Relaxed structures: I41/a CaWO4(112) on C2/c Ta2O5(111)

1 cell of CaWO4(112) on 1 of Ta2O5(111), with [11-1] along [1-10]; the film is strained by +3.6% and −2.8% in the plane and +0.0% along its normal. The learned potential PET-MAD placed the film on the substrate, for up to three pairs of terminations. DFT then relaxed up to 6 Å on each side of the interface, with the rest of the substrate held and the rest of the film rigid, and the same atoms of each slab alone.

The interface (12 Ca, 108 O, 24 Ta and 12 W atoms), relaxed in r2SCAN+rVV10:
156
Lattice="6.841 0 0 -0.4338 7.3202 0 0 0 51.84" pbc="T T F"
O -0.031 6.255 6.763
O 2.839 6.934 6.906
O -0.086 2.358 7.194
O 1.905 4.12 7.378
O 4.901 4.379 7.538
Ta 0.032 4.457 7.571
Ta 0.146 0.578 7.717
O 3.639 2.031 8.21
Ta 3.546 0.095 8.547
Ta 3.426 3.82 8.556
O 5.511 0.101 8.658
O 1.539 0.635 8.938
O 0.149 4.944 9.287
O 2.741 5.662 9.466
O 1.956 3.201 10.108
O 4.515 3.847 10.251
O 3.564 0.957 10.723
O 6.51 1.545 10.948
Ta 1.607 1.492 10.985
Ta 1.417 5.087 10.958
O 1.004 6.838 11.309
O 4.975 6.304 11.536
Ta 5.091 0.754 11.949
O -0.039 4.292 11.922
Ta 4.903 4.379 11.966
O 2.853 4.939 12.268
O 1.89 2.042 12.685
O 4.461 2.63 12.814
O 3.679 0.176 13.444
O 6.249 0.764 13.573
O 4.853 5.187 13.99
Ta 3.056 2.04 14.284
Ta 2.823 5.728 14.254
O 0.914 5.825 14.268
O 2.722 3.805 14.708
O -0.146 3.226 14.851
O 1.661 1.205 15.291
Ta 6.593 1.302 15.304
Ta 6.361 4.99 15.274
O 4.563 1.843 15.568
O 3.167 6.266 15.985
O 5.737 6.854 16.115
O 4.956 4.4 16.744
O 0.685 4.988 16.874
O 6.564 2.092 17.291
Ta 4.534 2.632 17.555
O 2.625 2.729 17.568
Ta 4.332 6.265 17.585
O 4.432 0.709 18.008
O 1.564 0.13 18.151
Ta 1.23 1.894 18.575
O 2.938 5.43 18.591
Ta 1.029 5.527 18.605
O 5.84 6.068 18.869
O 4.878 3.171 19.286
O 0.607 3.759 19.415
O 6.666 1.304 20.045
O 2.396 1.893 20.174
O 1 6.316 20.591
Ta 6.052 3.177 20.916
Ta 5.789 6.867 20.865
O 3.898 6.968 20.876
O 5.716 4.947 21.302
O 2.841 4.378 21.467
Ta 2.704 2.419 21.889
O 4.638 2.364 21.904
Ta 2.467 6.126 21.858
O 0.74 2.973 22.155
O 6.582 0.06 22.621
O 2.328 0.686 22.721
O 1.125 5.556 23.349
O 3.758 6.138 23.423
O 2.809 3.291 23.922
O 5.735 3.879 24.096
Ta 0.852 0.095 24.251
Ta 0.844 3.834 24.304
O 0.713 1.884 24.642
O 4.535 1.329 24.931
Ta 4.344 3.195 25.098
Ta 3.86 6.723 25.119
O 1.98 7.085 25.348
O 5.888 6.765 25.443
O 1.13 4.457 25.949
O 3.932 4.93 25.951
O 5.867 2.959 26.558
O 3.256 2.577 26.974
O 1.063 0.918 27.487
O 3.458 7.052 27.471
Ca 2.55 4.779 27.803
W 2.751 1.114 27.888
Ca 5.827 6.714 27.944
W 6.008 3.072 28.301
O 4.929 4.504 28.536
O 5.478 1.443 28.836
O 0.844 3.474 28.753
O 1.218 6.336 29.2
O 2.837 1.548 29.615
O 5.253 6.326 30.304
O 3.017 4.563 30.399
O 5.728 3.33 30.705
Ca 4.879 1.133 31.049
Ca 1.391 2.992 31.026
W 4.67 4.794 31.003
W 1.139 6.661 30.967
O 0.547 0.779 31.219
O 2.72 7.016 31.713
O 0.533 5.187 31.781
O 3.478 2.67 32.275
O 4.629 5.129 32.776
O 0.683 2.565 33.265
O 5.313 0.819 33.36
O 0.764 7.068 33.824
W 3.457 3.024 34.04
W 0.083 1.115 34.098
Ca -0.091 4.812 34.07
Ca 3.198 6.65 34.068
O 2.347 4.394 34.32
O 5.067 3.32 34.777
O 2.863 1.576 34.88
O 5.319 6.33 35.361
O 0.063 1.469 35.863
O 0.313 4.48 36.447
O 2.524 6.225 36.351
O 3.039 3.407 36.911
W 5.298 6.684 37.127
Ca 2.184 1.152 37.157
Ca 5.473 2.989 37.155
W 1.924 4.775 37.185
O 4.622 0.734 37.407
O 0.067 6.98 37.864
O 4.704 5.236 37.966
O 0.753 2.67 38.448
O 1.904 5.129 38.95
O 4.816 2.613 39.444
O 2.621 0.871 39.523
O 4.883 7.078 40.059
W 0.718 3.063 40.194
W 4.218 1.156 40.286
Ca 4.045 4.863 40.295
Ca 0.513 6.676 40.257
O 6.476 4.446 40.505
O 0.2 1.577 41.02
O 2.293 3.42 40.958
O 2.606 6.484 41.57
O 4.205 1.641 42.009
O -0.13 6.316 42.558
O 4.485 4.416 42.677
Ca 6.399 1.066 43.197
Ca 2.599 3.161 43.24
O 0.25 3.29 43.244
W 6.096 4.809 43.38
W 2.541 6.822 43.355
O 1.924 0.932 43.749
O 4.15 7.186 43.982
O 2.028 5.309 44.112
O 5.859 5.088 45.05

The strained slab of I41/a CaWO4(112) alone (12 Ca, 48 O and 12 W atoms), relaxed in r2SCAN+rVV10:
72
Lattice="6.841 0 0 -0.4338 7.3202 0 0 0 32" pbc="T T F"
O 6.329 2.737 6.586
O 3.341 2.478 7.521
O 1.193 0.633 7.64
O 3.42 6.87 7.875
W 2.8 0.973 8.279
W 6.095 2.991 8.26
O 5.097 4.508 8.409
Ca 2.753 4.638 8.372
Ca 5.79 6.735 8.408
O 0.872 3.385 8.948
O 5.49 1.472 9.071
O 1.161 6.176 9.603
O 2.738 1.314 10.062
O 5.179 6.234 10.598
O 3.059 4.397 10.659
O 5.723 3.355 11.092
Ca 1.314 2.948 11.33
W 1.144 6.65 11.331
Ca 4.85 1.127 11.366
W 4.645 4.745 11.415
O 0.484 0.729 11.579
O 2.747 6.921 12.088
O 0.535 5.193 12.168
O 3.459 2.675 12.661
O 4.609 5.134 13.163
O 5.294 0.824 13.747
O 0.663 2.57 13.651
O 0.745 7.072 14.211
W 3.438 3.029 14.427
W 0.064 1.12 14.485
Ca -0.11 4.817 14.457
Ca 3.178 6.654 14.455
O 2.327 4.399 14.707
O 5.048 3.325 15.164
O 2.843 1.58 15.266
O 5.3 6.335 15.748
O 0.043 1.474 16.25
O 2.504 6.23 16.738
O 0.294 4.484 16.834
O 3.02 3.412 17.298
Ca 2.164 1.157 17.544
Ca 5.453 2.994 17.542
W 5.279 6.689 17.514
W 1.904 4.78 17.572
O 4.602 0.739 17.794
O 0.048 6.985 18.25
O 4.684 5.241 18.353
O 0.733 2.675 18.835
O 1.884 5.134 19.337
O 4.796 2.618 19.831
O 2.601 0.876 19.91
O 4.864 7.083 20.446
W 0.698 3.068 20.581
Ca 0.493 6.681 20.644
W 4.198 1.161 20.672
Ca 4.026 4.867 20.682
O 6.456 4.451 20.892
O 2.274 3.424 21.345
O 0.18 1.581 21.407
O 2.587 6.488 21.957
O 4.185 1.646 22.396
O -0.15 6.321 22.945
O 4.465 4.421 23.064
Ca 6.38 1.071 23.584
Ca 2.579 3.166 23.627
O 0.23 3.295 23.63
W 2.522 6.827 23.742
W 6.076 4.814 23.767
O 1.905 0.937 24.136
O 4.13 7.191 24.369
O 2.009 5.314 24.499
O 5.84 5.093 25.437
